Relaxed structures: Fm-3m ThO2(111) on R-3c Al2O3(0001)

4 cells of ThO2(111) on 3 of Al2O3(0001), with [01-1] along [10-10]; the film is strained by +4.1% and +4.1% in the plane and −4.7% along its normal. The learned potential PET-MAD placed the film on the substrate, for up to three pairs of terminations. DFT then relaxed up to 6 Å on each side of the interface, with the rest of the substrate held and the rest of the film rigid, and the same atoms of each slab alone.

The interface (48 Al, 120 O and 24 Th atoms), relaxed in r2SCAN+rVV10:
192
Lattice="0 8.2256 0 -7.1236 -4.1128 0 0 0 48" pbc="T T F"
Al -2.374 -1.37 6.857
Al -4.748 2.742 6.857
Al 0.001 2.742 6.857
O -6.32 -2.845 7.05
O -4.053 -1.332 7.049
O -6.249 0.062 7.049
O -1.5 0.062 7.049
O -3.945 1.268 7.05
O -6.427 2.781 7.049
O -1.678 2.781 7.049
O -3.874 4.175 7.049
O -1.571 5.381 7.05
Al -2.374 1.37 7.932
Al -4.749 5.483 7.932
Al 0 5.483 7.932
Al -4.749 0 8.195
Al 0 0 8.195
Al -2.374 4.112 8.195
O -5.489 -1.463 9.196
O -3.112 0.089 9.196
O -5.646 1.371 9.197
O -0.896 1.371 9.197
O -3.115 2.649 9.196
O -5.486 4.202 9.196
O -0.737 4.202 9.196
O -3.271 5.484 9.197
O -0.74 6.762 9.196
Al -4.749 2.741 10.071
Al 0 2.741 10.071
Al -2.374 6.854 10.071
Al -4.749 -2.742 10.528
Al -2.375 1.371 10.528
Al 0 5.484 10.528
O -6.396 -2.631 11.373
O -3.829 -1.371 11.373
O -6.396 -0.111 11.373
O -1.647 -0.111 11.373
O -4.022 1.482 11.373
O -6.203 2.742 11.373
O -1.454 2.742 11.373
O -4.022 4.001 11.373
O -1.647 5.595 11.373
Al -4.749 0 12.211
Al 0 0 12.211
Al -2.374 4.113 12.211
Al -2.374 -1.371 12.694
Al -4.749 2.742 12.694
Al 0 2.742 12.694
O -5.476 -1.259 13.532
O -3.295 0 13.532
O -5.476 1.26 13.532
O -0.727 1.259 13.532
O -3.102 2.853 13.532
O -5.669 4.113 13.532
O -0.92 4.113 13.532
O -3.102 5.372 13.532
O -0.727 6.966 13.532
Al -4.749 -2.742 14.37
Al -2.374 1.371 14.37
Al 0 5.484 14.37
Al -4.749 0 14.853
Al 0 0 14.853
Al -2.374 4.113 14.853
O -6.203 -2.742 15.691
O -4.022 -1.482 15.691
O -6.396 0.111 15.691
O -1.647 0.111 15.691
O -3.829 1.371 15.691
O -6.396 2.63 15.691
O -1.647 2.631 15.691
O -4.022 4.224 15.691
O -1.454 5.484 15.691
Al -2.374 -1.371 16.529
Al -4.749 2.742 16.529
Al 0 2.742 16.529
Al -4.749 -2.742 17.011
Al -2.374 1.371 17.011
Al 0 5.484 17.011
O -5.669 -1.371 17.849
O -3.102 -0.111 17.849
O -5.476 1.482 17.849
O -0.727 1.482 17.849
O -3.295 2.742 17.849
O -5.476 4.001 17.849
O -0.727 4.001 17.849
O -3.102 5.595 17.849
O -0.92 6.855 17.849
Al -4.752 -0.016 18.702
Al -7.111 4.118 18.674
Al -2.386 4.122 18.673
Al -2.369 -1.358 19.166
Al -4.741 2.724 19.172
Al -0.013 2.748 19.168
O -6.404 -2.842 19.967
O -4.005 -1.252 19.997
O -6.215 0.026 20.023
O -6.393 2.824 20.002
O -3.839 4.095 19.971
O -1.628 5.39 19.996
O -1.491 0.005 20.085
O -3.992 1.282 20.134
O -1.642 2.815 20.078
Al -4.764 -2.735 20.936
Al -7.118 1.38 20.951
Al -2.36 1.358 21.15
Al -2.41 4.079 21.238
Al -4.693 -0.013 21.333
Al -0.008 0.037 21.255
O -3.304 5.372 22.041
O -5.447 -1.429 22.067
O -5.565 4.253 22.05
O -0.845 4.293 22.158
O -0.603 6.825 22.202
O -5.607 1.275 22.309
O -0.815 1.357 22.252
O -3.117 2.726 22.313
O -3.122 -0.031 22.362
Al -7.083 -1.254 22.532
Al -2.29 6.633 22.549
Al -4.843 2.821 22.62
O -2.141 6.023 24.237
O -6.829 -0.951 24.265
O -5.217 3.159 24.368
Th -6.901 1.389 24.71
Th -6.706 -3.003 25.105
Th -3.015 3.745 25.08
O -2.058 1.579 25.2
Th -3.195 -0.381 25.255
O -4.444 5.642 25.772
O -4.972 0.843 25.888
O -0.643 7.462 25.858
O -1.143 4.34 26.12
O -6.819 -2.64 27.32
O -3.44 3.438 27.291
O -3.149 -0.573 27.483
O -6.784 1.532 27.985
Th -4.515 1.472 28.221
Th -4.447 5.577 28.225
Th -0.863 3.574 28.257
Th -0.834 7.615 28.264
O -5.606 -0.675 28.963
O -2.046 1.523 28.989
O -5.599 3.656 28.997
O -2.169 5.517 28.977
O -4.445 1.481 30.598
O -0.883 3.537 30.598
O -4.445 5.593 30.598
O -0.883 7.65 30.598
Th -5.632 -0.575 31.324
Th -2.07 1.481 31.324
Th -5.632 3.538 31.324
Th -2.07 5.594 31.324
O -6.819 -2.632 32.053
O -3.257 -0.576 32.053
O -6.819 1.48 32.053
O -3.257 3.537 32.053
O -5.632 -0.576 33.674
O -2.07 1.481 33.674
O -5.632 3.537 33.674
O -2.07 5.593 33.674
Th -6.819 -2.632 34.401
Th -3.257 -0.575 34.401
Th -6.819 1.481 34.401
Th -3.257 3.537 34.401
O -4.445 1.48 35.13
O -0.883 3.537 35.13
O -4.445 5.593 35.13
O -0.883 7.649 35.13
O -6.819 -2.632 36.751
O -3.257 -0.576 36.751
O -6.819 1.481 36.751
O -3.257 3.537 36.751
Th -4.447 1.481 37.496
Th -0.885 3.537 37.496
Th -4.447 5.594 37.496
Th -0.885 7.65 37.496
O -5.631 -0.576 38.255
O -2.069 1.481 38.255
O -5.631 3.537 38.255
O -2.069 5.593 38.255
O -4.449 1.482 39.761
O -0.888 3.538 39.761
O -4.449 5.595 39.761
O -0.888 7.651 39.761
Th -5.631 -0.575 40.539
Th -2.07 1.482 40.539
Th -5.631 3.538 40.539
Th -2.07 5.595 40.539
O -6.826 -2.634 41.154
O -3.264 -0.577 41.154
O -6.826 1.479 41.154
O -3.264 3.535 41.154

The strained slab of Fm-3m ThO2(111) alone (48 O and 24 Th atoms), relaxed in r2SCAN+rVV10:
72
Lattice="0 8.2256 0 -7.1236 -4.1128 0 0 0 30.24" pbc="T T F"
O -5.634 -0.575 6.752
O -2.072 1.482 6.752
O -5.634 3.538 6.752
O -2.072 5.595 6.752
Th -6.819 -2.632 7.413
Th -3.258 -0.575 7.413
Th -6.819 1.481 7.413
Th -3.258 3.538 7.413
O -4.447 1.482 8.188
O -0.885 3.538 8.188
O -4.447 5.595 8.188
O -0.885 7.651 8.188
O -6.82 -2.632 9.698
O -3.259 -0.575 9.698
O -6.82 1.481 9.698
O -3.259 3.537 9.698
Th -4.446 1.481 10.48
Th -0.884 3.538 10.48
Th -4.446 5.594 10.48
Th -0.884 7.65 10.48
O -5.633 -0.575 11.226
O -2.071 1.481 11.226
O -5.633 3.537 11.226
O -2.071 5.594 11.226
O -4.446 1.481 12.855
O -0.884 3.537 12.855
O -4.446 5.594 12.855
O -0.884 7.65 12.855
Th -5.633 -0.575 13.581
Th -2.071 1.481 13.581
Th -5.633 3.538 13.581
Th -2.071 5.594 13.581
O -6.82 -2.632 14.31
O -3.258 -0.576 14.31
O -6.82 1.48 14.31
O -3.258 3.537 14.31
O -5.633 -0.576 15.931
O -2.071 1.481 15.931
O -5.633 3.537 15.931
O -2.071 5.594 15.931
Th -6.82 -2.631 16.658
Th -3.259 -0.575 16.658
Th -6.82 1.481 16.658
Th -3.259 3.538 16.658
O -4.446 1.48 17.387
O -0.884 3.537 17.387
O -4.446 5.593 17.387
O -0.884 7.65 17.387
O -6.82 -2.632 19.008
O -3.258 -0.576 19.008
O -6.82 1.481 19.008
O -3.258 3.537 19.008
Th -4.448 1.481 19.753
Th -0.886 3.538 19.753
Th -4.448 5.594 19.753
Th -0.886 7.65 19.753
O -5.632 -0.575 20.512
O -2.07 1.481 20.512
O -5.632 3.537 20.512
O -2.07 5.594 20.512
O -4.45 1.482 22.018
O -0.889 3.538 22.018
O -4.45 5.595 22.018
O -0.889 7.651 22.018
Th -5.633 -0.574 22.796
Th -2.071 1.482 22.796
Th -5.633 3.538 22.796
Th -2.071 5.595 22.796
O -6.827 -2.634 23.411
O -3.265 -0.577 23.411
O -6.827 1.479 23.411
O -3.265 3.536 23.411
